Relaxed structures from a DFT study of these cases:
- an O vacancy with added 2 H near the interface of amorphous Al2O3 on amorphous InGa3Zn2O8
- an O vacancy near the interface of amorphous Al2O3 on amorphous InGa3Zn2O8

They can include metastable forms and reference structures, such as a clean host or a free molecule. Learned potentials proposed many of the starting structures, and made any amorphous part.

A periodic cell (Al52Ga30H2In10O157Zn20, charge +4), relaxed in HSE06:
271
Lattice="11 0 0 0 11 0 0 0 25.3497" pbc="T T T"
Ga 8.295 3.939 0.235
O 7.876 9.405 0.189
O 5.495 7.129 0.341
O 0.286 9.915 0.294
In 2.53 3.858 0.377
Zn 7.472 0.325 0.632
Zn 3.632 0.662 0.675
Ga 5.523 5.238 0.886
Ga 9.578 9.114 0.931
Ga 3.407 7.282 0.961
O 3.668 5.423 1.11
O 8.894 5.518 1.058
O 5.881 3.24 1.162
In 10.95 6.194 1.235
O 1.507 7.71 1.184
O 8.969 2.896 1.62
O 0.369 1.029 1.742
O 3.019 2.295 1.661
Zn 10.906 2.902 1.674
O 3.271 10.138 1.77
Zn 1.444 9.645 1.911
O 6.268 0.383 2.171
O 8.972 10.55 2.154
O 0.701 4.505 2.344
O 9.835 7.798 2.312
Ga 6.022 2.123 2.587
O 5.97 5.564 2.706
Zn 8.245 6.444 2.685
O 3.944 7.783 2.692
O 7.165 8.053 2.892
Ga 10.306 0.389 3.098
Zn 8.608 3.72 3.272
Ga 5.597 7.309 3.34
Ga 2.794 2.021 3.439
In 7.268 10.021 3.432
Ga 3.838 9.951 3.476
O 0.338 9.823 3.586
O 4.625 2.571 3.818
Zn 4.721 4.617 3.817
O 0.869 6.739 3.904
O 7.23 2.459 3.952
Ga 10.625 8.083 3.97
Ga 1.22 4.84 4.074
O 2.822 0.382 4.184
Zn 2.73 7.153 4.16
O 9.979 1.776 4.29
O 8.618 5.305 4.265
O 5.408 9.768 4.392
O 1.729 2.974 4.554
O 3.073 5.253 4.64
O 2.933 8.9 4.94
O 8.477 10.656 5.043
Zn 1.546 10.289 5.107
Ga 8.274 1.514 5.177
O 5.215 7.213 5.151
Ga 5.442 2.506 5.518
O 5.835 4.308 5.565
O 9.93 8.016 5.642
Zn 10.667 2.891 5.822
O 0.473 4.682 5.815
Ga 4.559 8.799 5.916
In 7.713 5.052 6.142
O 6.618 1.267 6.215
Zn 4.692 5.86 6.374
O 8.733 2.86 6.455
In 2.374 3.838 6.49
Zn 10.658 6.311 6.55
O 3.992 2.431 6.69
O 0.498 10.254 6.7
In 9.007 9.546 6.755
O 4.423 10.396 6.94
O 6.992 9.182 7.274
Ga 6.181 10.809 7.276
O 0.862 2.431 7.468
O 9.091 5.71 7.46
O 1.198 7.023 7.504
Zn 1.468 0.588 7.649
O 3.552 5.047 7.723
O 6.213 5.976 7.652
O 4.102 7.962 7.68
Ga 0.72 8.711 7.8
O 8.712 0.257 8.35
In 7.904 2.206 8.312
Ga 4.32 1.877 8.394
O 9.981 8.783 8.498
Ga 3.704 9.669 8.557
O 5.995 1.078 8.702
Zn 2.747 6.637 8.664
In 6.059 7.765 8.749
O 3.023 0.691 8.834
Ga 5.322 4.781 8.89
O 1.919 9.453 8.93
O 7.007 3.918 9.03
Ga 0.259 2.663 9.229
Zn 8.679 5.009 9.162
O 9.504 3.096 9.586
O 4.384 3.242 9.612
O 5.205 9.508 9.633
O 0.097 0.884 9.926
O 1.472 3.908 9.876
Ga 9.332 7.871 9.938
O 4.735 6.222 9.964
Ga 9.457 10.926 10.01
O 7.593 7.384 10.085
Zn 1.799 10.997 10.316
Zn 5.889 0.096 10.38
O 9.798 6.147 10.468
O 1.902 6.87 10.611
Ga 2.992 3.32 10.792
O 8.069 0.76 11.139
O 9.724 9.394 11.07
In 0.578 5.391 11.196
O 2.795 9.796 11.382
O 2.469 1.712 11.534
In 9.177 2.598 11.704
Zn 7.894 6.128 11.691
Ga 4.421 6.207 11.763
Ga 2.089 8.227 11.847
O 5.393 0.694 12.126
O 10.966 3.575 12.111
O 3.589 4.517 12.092
O 8.04 4.263 12.253
Zn 3.631 0.096 12.516
O 6.075 6.565 12.528
Ga 7.07 0.596 12.799
Ga 1.143 1.558 12.838
O 3.491 7.449 12.845
Ga 9.821 9.027 12.915
O 10.357 1.145 12.953
O 8.53 7.688 13.008
O 0.581 8.334 13.07
O 0.6 5.69 13.371
Ga 6.777 7.979 13.477
O 2.019 0.115 13.61
O 6.94 9.922 13.725
O 7.962 1.914 13.752
Zn 3.79 3.881 13.854
Al 0.164 4.072 13.851
Al 7.874 3.927 13.963
O 1.499 2.884 14.055
O 5.944 3.787 14.254
Al 0.594 7.105 14.366
O 9.631 10.013 14.521
O 9.573 3.828 14.594
Al 3.706 7.504 14.62
Ga 9.589 1.051 14.682
O 7.603 5.541 14.89
O 4.063 5.716 14.889
H 5.895 3.142 14.97
O 5.765 7.516 15.035
O 3.474 9.276 15.066
Al 5.827 5.583 15.206
Al 2.14 10.533 15.222
O 2.06 6.964 15.313
Al 7.462 10.005 15.421
O 10.259 7.368 15.492
O 3.209 3.58 15.712
Al 2.396 5.291 15.833
Al 1.56 2.566 15.869
O 0.793 4.386 15.894
O 8.268 0.419 16.015
O 10.695 1.95 16
Al 8.647 6.625 15.972
O 2.443 1.036 16.099
O 8.163 8.497 16.079
Al 10.116 9.076 16.086
O 0.811 9.711 16.072
Al 9.953 3.669 16.404
O 5.939 9.836 16.418
Al 4.242 9.419 16.645
O 8.14 3.021 16.843
O 5.713 4.523 16.756
O 9.191 5.233 16.965
Al 6.369 8.085 16.958
Al 4.167 3.83 17.183
O 7.149 6.494 17.205
O 4.459 7.757 17.227
H 6.157 0.239 17.417
Al 7.432 4.599 17.355
Al 8.107 1.399 17.463
O 2.936 5.253 17.612
O 3.088 10.24 17.575
O 1.677 2.652 17.797
Al 1.357 9.64 17.81
Al 2.81 1.075 17.974
O 4.286 2.32 17.978
O 6.506 0.89 18.059
O 10.38 9.153 18.086
O 10.449 3.507 18.23
O 1.668 7.954 18.225
Al 3.197 7.061 18.293
O 1.064 0.264 18.532
O 9.454 0.893 18.492
Al 0.039 1.83 18.506
Al 1.288 4.318 18.464
O 0.345 5.768 18.539
O 6.948 8.54 18.579
Al 9.64 5.107 18.938
Al 7.484 6.873 19.044
Al 10.981 7.449 18.974
O 7.709 4.805 19.096
O 9.227 6.921 19.089
Al 5.211 1.572 19.35
Al 9.588 10.302 19.335
O 3.539 0.785 19.7
O 4.756 9.162 19.769
O 3.638 6.713 19.923
Al 6.442 9.71 19.863
O 2.014 4.248 20.127
O 6.152 6.408 20.121
O 0.609 1.924 20.212
O 6.169 2.87 20.188
O 8.147 10.12 20.241
Al 1.106 0.18 20.451
O 5.98 0.418 20.509
Al 6.343 4.653 20.541
O 2.078 9.675 20.488
O 9.973 4.768 20.659
O 0.344 7.466 20.699
Al 3.76 10.238 20.74
O 10.559 10.386 20.766
Al 5.058 7.652 20.93
Al 3.074 5.442 20.955
Al 1.402 3.01 21.285
O 4.52 4.521 21.399
Al 6.821 1.706 21.527
O 6.503 8.733 21.451
Al 0.192 5.829 21.591
Al 1.804 8.165 21.587
O 8.459 2.407 21.939
O 3.628 8.432 21.931
O 7.355 4.896 22.026
O 1.942 6.261 22.016
Al 7.859 9.699 21.96
Al 9.036 4.255 22.11
O 1.171 0.421 22.229
O 2.791 2.452 22.257
O 0.503 3.978 22.41
O 4.051 10.985 22.435
Al 4.286 3.298 22.635
Al 10.774 10.248 22.604
O 7.219 0.181 22.783
O 5.757 2.359 22.831
O 9.896 5.995 22.82
O 5.205 6.7 22.784
O 9.285 9.1 22.765
Al 2.618 0.831 23.04
O 0.924 8.872 23.054
Al 6.645 5.862 23.335
Al 4.29 8.032 23.513
Al 5.518 10.921 23.47
Al 8.809 1.751 23.563
Al 9.363 7.484 23.556
O 10.136 0.591 23.881
O 9.36 3.625 23.943
O 7.657 7.186 23.948
Al 0.12 3.989 24.095
O 5.511 9.235 24.061
O 4.155 3.495 24.382
O 2.953 8.002 24.628
O 2.198 0.548 24.685
Al 5.8 2.612 24.742
O 6.648 4.659 24.712
Al 1.121 8.408 24.795
O 5.231 0.88 24.924
O 7.615 1.988 24.865
O 0.977 5.185 25.015
O 10.352 7.72 24.996
Al 6.672 8.257 24.998
O 0.646 2.628 25.09
Al 0.507 0.77 25.25

A periodic cell (Al52Ga30H2In10O157Zn20, charge +2), relaxed in HSE06:
271
Lattice="11 0 0 0 11 0 0 0 25.3497" pbc="T T T"
Ga 8.378 3.937 0.221
O 7.869 9.384 0.214
O 0.279 9.913 0.283
In 2.545 3.902 0.41
Zn 7.526 0.326 0.697
Zn 3.603 0.678 0.667
O 5.604 7.196 0.665
Ga 5.549 5.247 0.949
Ga 9.582 9.103 0.92
Ga 3.454 7.338 0.974
O 3.692 5.47 1.128
O 8.955 5.494 1.141
O 5.795 3.202 1.198
In 10.982 6.203 1.223
O 1.524 7.725 1.177
O 8.99 2.863 1.604
O 2.971 2.298 1.665
Zn 10.935 2.891 1.657
O 3.269 10.125 1.743
O 0.346 1.003 1.756
Zn 1.426 9.694 1.9
O 8.966 10.558 2.138
O 6.26 0.374 2.19
O 0.742 4.495 2.33
O 9.864 7.812 2.313
Ga 6.023 2.117 2.618
Zn 8.295 6.427 2.739
O 3.936 7.812 2.748
O 5.981 5.522 2.788
Ga 10.267 0.403 3.133
O 7.237 8.005 3.09
Zn 8.662 3.693 3.262
Ga 5.61 7.292 3.343
Ga 2.794 2.015 3.444
Ga 3.836 9.889 3.449
In 7.259 10.012 3.438
O 0.341 9.847 3.596
O 4.616 2.562 3.847
O 7.254 2.485 3.942
Zn 4.729 4.6 3.886
O 0.892 6.734 3.906
Ga 10.668 8.096 3.96
O 2.855 0.362 4.149
Ga 1.22 4.825 4.071
Zn 2.755 7.137 4.227
O 9.962 1.828 4.315
O 8.679 5.258 4.3
O 5.4 9.731 4.379
O 1.729 2.96 4.565
O 3.06 5.226 4.67
O 8.55 10.682 4.946
O 2.924 8.897 4.988
Zn 1.577 10.323 5.102
Ga 8.247 1.527 5.208
O 5.158 7.188 5.169
Ga 5.407 2.467 5.553
O 5.834 4.269 5.631
O 9.994 8.034 5.65
O 0.459 4.688 5.808
Zn 10.634 2.91 5.861
Ga 4.574 8.81 5.93
O 6.571 1.168 6.092
In 7.745 4.972 6.152
Zn 4.728 5.856 6.442
O 8.666 2.875 6.524
In 2.385 3.859 6.489
Zn 10.655 6.309 6.549
O 3.978 2.428 6.734
In 9.021 9.569 6.669
O 0.545 10.292 6.691
O 4.463 10.398 6.955
O 7.014 9.159 7.213
Ga 6.229 10.808 7.306
O 0.893 2.485 7.455
O 9.079 5.742 7.474
O 1.161 7.032 7.553
Zn 1.471 0.627 7.687
O 6.237 5.931 7.722
O 4.141 7.976 7.735
O 3.53 5.069 7.753
Ga 0.764 8.752 7.765
O 8.783 0.269 8.023
Ga 4.355 1.874 8.435
In 7.953 2.196 8.493
O 10.026 8.944 8.539
Ga 3.779 9.719 8.604
O 6.049 1.127 8.672
Zn 2.739 6.66 8.708
In 6.082 7.796 8.736
O 3.059 0.684 8.852
O 1.983 9.43 8.906
Ga 5.34 4.79 8.977
Ga 0.287 2.701 9.212
Zn 8.692 5.035 9.182
O 7.023 3.942 9.28
O 4.376 3.246 9.647
O 9.569 3.175 9.57
O 5.35 9.625 9.606
O 0.173 0.846 9.699
Ga 9.563 10.836 9.681
Ga 9.392 7.934 9.943
O 1.466 3.909 9.959
O 4.721 6.233 10.014
O 7.638 7.504 10.035
Zn 1.812 10.961 10.297
Zn 6.257 0.128 10.463
O 8.188 0.891 10.538
O 9.759 6.201 10.519
O 1.846 6.844 10.64
Ga 2.992 3.309 10.85
O 9.769 9.461 11.038
In 0.515 5.362 11.243
O 2.8 9.734 11.34
O 2.402 1.682 11.519
In 9.127 2.357 11.714
Zn 7.916 6.368 11.684
H 7.056 4.066 11.76
Ga 4.412 6.201 11.819
Ga 2.063 8.196 11.876
O 5.385 0.727 12.069
O 10.72 3.602 12.136
O 3.61 4.487 12.138
O 7.907 4.268 12.171
Zn 3.643 0.067 12.417
O 6.094 6.672 12.472
O 10.335 1.012 12.918
Ga 1.125 1.443 12.863
O 3.467 7.432 12.88
Ga 9.814 9.129 12.891
O 8.502 7.802 12.991
O 0.543 8.315 13.066
O 0.534 5.649 13.389
Ga 6.74 8.056 13.533
O 2.044 0.022 13.568
Ga 6.327 0.856 13.623
O 7.912 1.926 13.61
O 6.834 9.937 13.841
Zn 4.064 3.769 13.871
Al 0.051 4.029 13.876
O 1.341 2.803 14.026
Al 7.744 3.892 14.014
O 5.961 3.966 14.109
Al 0.549 7.084 14.367
O 9.649 10.026 14.53
O 9.451 3.771 14.607
Ga 9.511 0.998 14.67
Al 3.694 7.468 14.671
H 5.41 1.155 14.844
O 7.636 5.589 14.87
O 4.023 5.685 14.899
O 5.733 7.448 15.036
Al 5.827 5.506 15.106
O 3.444 9.237 15.098
Al 2.125 10.485 15.203
O 2.017 6.925 15.304
O 10.236 7.335 15.51
Al 7.351 9.984 15.531
O 3.155 3.518 15.621
Al 2.363 5.218 15.722
Al 1.487 2.532 15.828
O 0.733 4.34 15.836
O 8.169 0.44 15.994
O 10.619 1.912 15.985
Al 8.623 6.607 16.003
O 0.778 9.683 16.047
O 2.368 1.004 16.06
O 8.173 8.497 16.085
Al 10.07 9.053 16.071
Al 9.846 3.587 16.43
O 5.881 9.712 16.453
O 5.693 4.559 16.739
Al 4.203 9.412 16.687
O 8.056 2.963 16.957
O 9.146 5.181 16.986
Al 6.282 8.009 16.959
Al 4.172 3.784 17.05
O 7.155 6.489 17.241
O 4.381 7.714 17.201
Al 7.375 4.581 17.398
Al 7.954 1.304 17.533
O 2.869 5.189 17.528
O 3.035 10.25 17.576
O 1.654 2.623 17.763
Al 1.308 9.646 17.775
Al 2.803 1.087 17.919
O 4.335 2.283 17.852
O 10.345 9.147 18.071
O 10.436 3.482 18.23
Al 3.086 6.974 18.168
O 1.616 7.957 18.179
O 6.541 0.634 18.34
Al 1.279 4.295 18.424
O 1.029 0.242 18.547
O 9.426 0.863 18.472
Al 0.007 1.802 18.511
O 0.33 5.749 18.537
O 6.916 8.547 18.562
Al 9.619 5.089 18.945
Al 10.967 7.445 18.948
O 7.68 4.838 19.136
Al 7.483 6.907 19.055
O 9.226 6.918 19.098
Al 5.239 1.604 19.274
Al 9.575 10.293 19.327
Al 6.46 10.082 19.473
O 3.516 0.913 19.649
O 4.798 9.37 19.657
O 3.617 6.74 19.785
O 2.031 4.251 20.087
O 6.118 6.463 20.12
O 0.61 1.923 20.21
O 6.127 2.937 20.159
O 8.094 10.154 20.216
Al 1.111 0.176 20.459
Al 6.309 4.72 20.561
Al 5.056 7.856 20.646
O 2.199 9.75 20.565
O 5.825 0.496 20.661
O 9.957 4.746 20.666
O 0.38 7.502 20.657
O 10.57 10.345 20.742
Al 3.872 10.465 20.693
Al 3.081 5.497 20.886
Al 1.416 3.029 21.265
O 4.506 4.59 21.401
Al 6.721 1.831 21.512
O 6.398 8.682 21.534
Al 0.187 5.853 21.559
Al 1.858 8.178 21.555
O 3.714 8.23 21.866
Al 7.756 9.64 21.889
O 8.397 2.379 21.976
O 7.338 4.904 22.05
O 1.935 6.261 21.966
Al 9.026 4.248 22.146
O 1.124 0.441 22.244
O 2.803 2.458 22.253
O 0.518 3.986 22.401
O 4.012 10.944 22.482
Al 10.748 10.212 22.581
Al 4.256 3.383 22.67
O 9.229 9.086 22.7
O 7.237 0.15 22.843
O 9.902 6.065 22.758
O 5.745 2.459 22.858
Al 2.586 0.836 23.048
O 0.936 8.864 23.032
O 5.126 6.436 23.349
Al 6.685 5.788 23.448
Al 8.579 1.416 23.479
Al 9.351 7.502 23.54
Al 4.31 7.937 23.48
Al 5.491 10.841 23.504
O 10.067 0.503 23.863
O 9.353 3.785 23.947
O 7.682 7.143 24.02
Al 0.115 3.97 24.082
O 5.492 9.17 24.102
O 4.128 3.491 24.421
O 2.977 8.036 24.626
O 2.16 0.55 24.69
Al 5.785 2.604 24.776
O 6.708 4.61 24.831
Al 1.144 8.415 24.782
O 5.197 0.871 24.902
O 7.607 1.937 24.873
O 0.991 5.161 25.011
O 10.362 7.726 24.978
Al 6.664 8.213 25.041
O 0.587 2.599 25.079
Al 0.459 0.761 25.235

A periodic cell (Al52Ga30H2In10O157Zn20, charge +1, net moment 1 μB), relaxed in HSE06:
271
Lattice="11 0 0 0 11 0 0 0 25.3497" pbc="T T T"
Ga 8.364 3.942 0.204
O 7.859 9.383 0.223
O 0.281 9.914 0.27
In 2.519 3.906 0.408
Zn 7.543 0.33 0.69
Zn 3.593 0.696 0.672
O 5.58 7.197 0.664
Ga 5.532 5.245 0.939
Ga 9.581 9.101 0.919
Ga 3.45 7.341 0.963
O 3.677 5.471 1.125
O 8.951 5.492 1.141
O 5.779 3.205 1.184
In 10.984 6.198 1.241
O 1.519 7.727 1.174
O 8.987 2.866 1.578
O 0.356 1.001 1.736
O 2.973 2.315 1.674
Zn 10.929 2.885 1.662
O 3.287 10.135 1.74
Zn 1.444 9.704 1.881
O 8.989 10.559 2.127
O 6.279 0.372 2.18
O 0.75 4.483 2.341
O 9.88 7.816 2.325
Ga 6.052 2.119 2.599
Zn 8.309 6.455 2.738
O 3.941 7.825 2.736
O 5.993 5.53 2.767
O 7.237 8.026 3.047
Ga 10.302 0.384 3.13
Zn 8.668 3.744 3.219
Ga 5.618 7.301 3.314
Ga 3.86 9.89 3.446
In 7.287 10.024 3.446
Ga 2.83 2.021 3.453
O 0.39 9.848 3.598
O 4.658 2.559 3.846
O 7.311 2.488 3.889
Zn 4.772 4.593 3.881
O 0.945 6.727 3.875
Ga 10.724 8.09 3.955
O 2.889 0.365 4.148
Ga 1.265 4.823 4.078
Zn 2.799 7.133 4.239
O 10.043 1.828 4.287
O 8.704 5.285 4.279
O 5.427 9.741 4.382
O 1.776 2.964 4.583
O 3.11 5.222 4.67
O 8.632 10.681 4.915
O 2.957 8.899 4.99
Ga 8.325 1.541 5.15
O 5.168 7.199 5.141
Zn 1.621 10.333 5.123
Ga 5.47 2.475 5.548
O 5.911 4.269 5.598
O 10.079 8.038 5.645
O 0.537 4.711 5.825
Zn 10.715 2.915 5.858
Ga 4.594 8.811 5.938
O 6.639 1.152 6.006
In 7.821 4.992 6.164
Zn 4.814 5.841 6.407
O 8.744 2.884 6.452
In 2.451 3.859 6.515
Zn 10.775 6.349 6.604
In 9.157 9.591 6.668
O 4.067 2.437 6.758
O 0.701 10.276 6.762
O 4.534 10.401 6.965
O 7.143 9.193 7.237
Ga 6.306 10.812 7.229
O 9.177 5.759 7.446
O 0.976 2.501 7.458
O 1.317 7.051 7.586
O 6.322 5.978 7.655
Zn 1.535 0.647 7.79
O 3.663 5.042 7.753
O 4.241 8.014 7.751
Ga 0.919 8.765 7.875
O 8.995 0.304 7.963
In 8.086 2.193 8.418
Ga 4.479 1.892 8.456
O 10.139 8.925 8.517
O 6.171 1.119 8.598
Zn 2.924 6.672 8.726
In 6.198 7.796 8.735
Ga 3.899 9.749 8.654
O 3.196 0.693 8.889
Ga 5.449 4.801 8.939
O 7.117 3.938 9.08
O 2.118 9.426 9.065
Ga 0.385 2.744 9.236
Zn 8.784 5.098 9.188
O 9.653 3.21 9.492
O 0.352 0.859 9.673
O 4.531 3.222 9.737
O 5.489 9.62 9.654
Ga 9.718 10.877 9.658
O 1.634 3.95 9.871
Ga 9.482 7.894 9.905
O 4.816 6.245 9.957
O 7.771 7.278 9.962
O 10.061 6.223 10.344
Zn 2.038 0.063 10.425
Zn 6.488 0.096 10.387
O 8.33 0.929 10.44
O 2.177 6.884 10.714
Ga 3.074 3.336 10.88
O 9.776 9.457 10.96
H 5.624 2.272 11.151
In 0.736 5.428 11.173
O 3.013 9.858 11.525
O 5.794 1.453 11.649
O 2.445 1.755 11.607
In 9.053 2.553 11.627
Zn 7.812 6.219 11.703
Ga 4.363 6.305 11.763
O 10.882 3.591 11.936
Ga 2.204 8.307 11.936
O 3.593 4.59 12.135
O 8.075 4.36 12.189
O 6.039 6.787 12.393
O 10.263 1.188 12.819
Ga 9.803 9.068 12.775
Zn 3.609 0.132 12.855
Ga 1.053 1.566 12.856
O 8.485 7.764 12.92
O 3.483 7.45 13.001
O 0.578 8.293 12.966
O 0.608 5.616 13.325
Ga 6.103 1.729 13.489
Ga 6.711 8.136 13.451
O 1.757 0.051 13.617
O 7.978 2.026 13.645
Al 10.949 4.041 13.644
O 6.621 9.951 13.611
O 5.95 3.51 13.923
Zn 4.116 4.037 13.915
Al 7.742 4.003 13.898
O 1.217 2.905 14.09
Al 0.598 7.063 14.258
O 9.68 10.058 14.317
Ga 9.435 1.003 14.55
O 9.478 3.991 14.598
Al 3.696 7.515 14.801
O 7.422 5.546 14.866
H 5.75 1.042 14.952
O 4.144 5.732 15.046
O 5.755 7.649 15.065
O 3.306 9.312 15.097
Al 1.933 10.498 15.243
Al 6.689 10.644 15.183
O 1.999 6.87 15.281
O 10.227 7.291 15.312
O 3.106 3.55 15.611
Al 5.825 5.894 15.666
Al 2.321 5.21 15.797
Al 8.64 6.547 15.837
Al 9.915 9.043 15.78
O 8.12 0.341 15.919
O 10.519 1.932 15.912
Al 1.391 2.538 15.86
O 8.242 8.373 16.041
O 2.271 1.004 16.084
O 0.585 9.683 16.099
O 0.744 4.341 16.194
Al 9.823 3.602 16.398
O 5.74 9.853 16.417
Al 4.076 9.393 16.704
O 5.662 4.435 16.804
Al 6.6 8.302 16.756
O 8.049 2.894 16.91
O 9.018 5.19 16.953
O 4.137 7.669 17.011
Al 4.095 3.738 17.071
O 6.89 6.523 17.127
Al 7.349 4.446 17.395
Al 7.965 1.227 17.468
O 2.854 5.178 17.57
O 2.897 10.209 17.609
O 4.243 2.224 17.848
O 1.563 2.569 17.819
Al 1.135 9.607 17.838
Al 2.692 1.04 17.954
O 10.315 3.471 18.247
Al 2.988 6.98 18.152
O 1.511 7.915 18.194
O 6.514 0.65 18.306
Al 1.145 4.315 18.271
O 10.337 9.127 18.306
O 9.377 0.832 18.488
O 6.906 8.625 18.47
O 0.952 0.241 18.607
Al 10.937 1.811 18.578
O 0.202 5.757 18.575
Al 7.349 6.925 18.941
Al 9.525 5.093 18.974
Al 10.843 7.457 18.988
O 7.588 4.827 19.096
O 9.083 6.898 19.083
Al 5.18 1.592 19.262
Al 6.428 10.129 19.436
Al 9.524 10.285 19.4
O 3.468 0.874 19.674
O 4.787 9.372 19.658
O 3.566 6.782 19.767
O 1.948 4.274 20.02
O 6.048 2.957 20.137
O 6.054 6.486 20.07
O 8.023 10.113 20.245
O 0.53 1.925 20.274
Al 1.039 0.178 20.504
Al 6.238 4.744 20.53
O 5.826 0.517 20.638
Al 5.002 7.857 20.649
O 2.107 9.723 20.564
O 9.866 4.737 20.69
O 0.267 7.489 20.7
Al 3.785 10.407 20.698
Al 3.007 5.501 20.814
O 10.477 10.412 20.838
Al 1.391 3.07 21.227
O 4.443 4.618 21.367
Al 6.668 1.866 21.483
Al 0.132 5.834 21.563
Al 1.78 8.159 21.553
O 6.33 8.63 21.604
O 1.899 6.271 21.932
O 3.66 8.269 21.859
Al 7.694 9.604 21.912
O 8.337 2.383 21.974
O 7.266 4.919 22.031
O 2.771 2.477 22.229
Al 8.945 4.247 22.154
O 1.114 0.411 22.288
O 0.522 4.027 22.391
O 3.989 10.948 22.468
Al 10.703 10.209 22.627
Al 4.214 3.417 22.651
O 9.177 9.076 22.735
O 5.704 2.486 22.84
O 9.863 6.048 22.79
O 7.199 0.129 22.861
Al 2.577 0.861 23.045
O 0.885 8.842 23.044
O 5.073 6.44 23.348
Al 6.638 5.807 23.439
Al 8.529 1.398 23.464
Al 4.284 7.957 23.462
Al 5.46 10.841 23.502
Al 9.32 7.494 23.559
O 10.028 0.508 23.883
O 9.328 3.776 23.931
O 7.645 7.142 24.034
Al 0.092 3.991 24.065
O 5.454 9.181 24.129
O 4.098 3.51 24.407
O 2.957 8.041 24.619
O 2.159 0.584 24.695
Al 5.756 2.615 24.757
O 6.688 4.617 24.816
Al 1.126 8.405 24.784
O 5.162 0.89 24.883
O 7.575 1.941 24.861
O 0.969 5.173 25.011
O 10.337 7.723 24.997
O 0.571 2.618 25.066
Al 6.64 8.226 25.052
Al 0.451 0.774 25.224
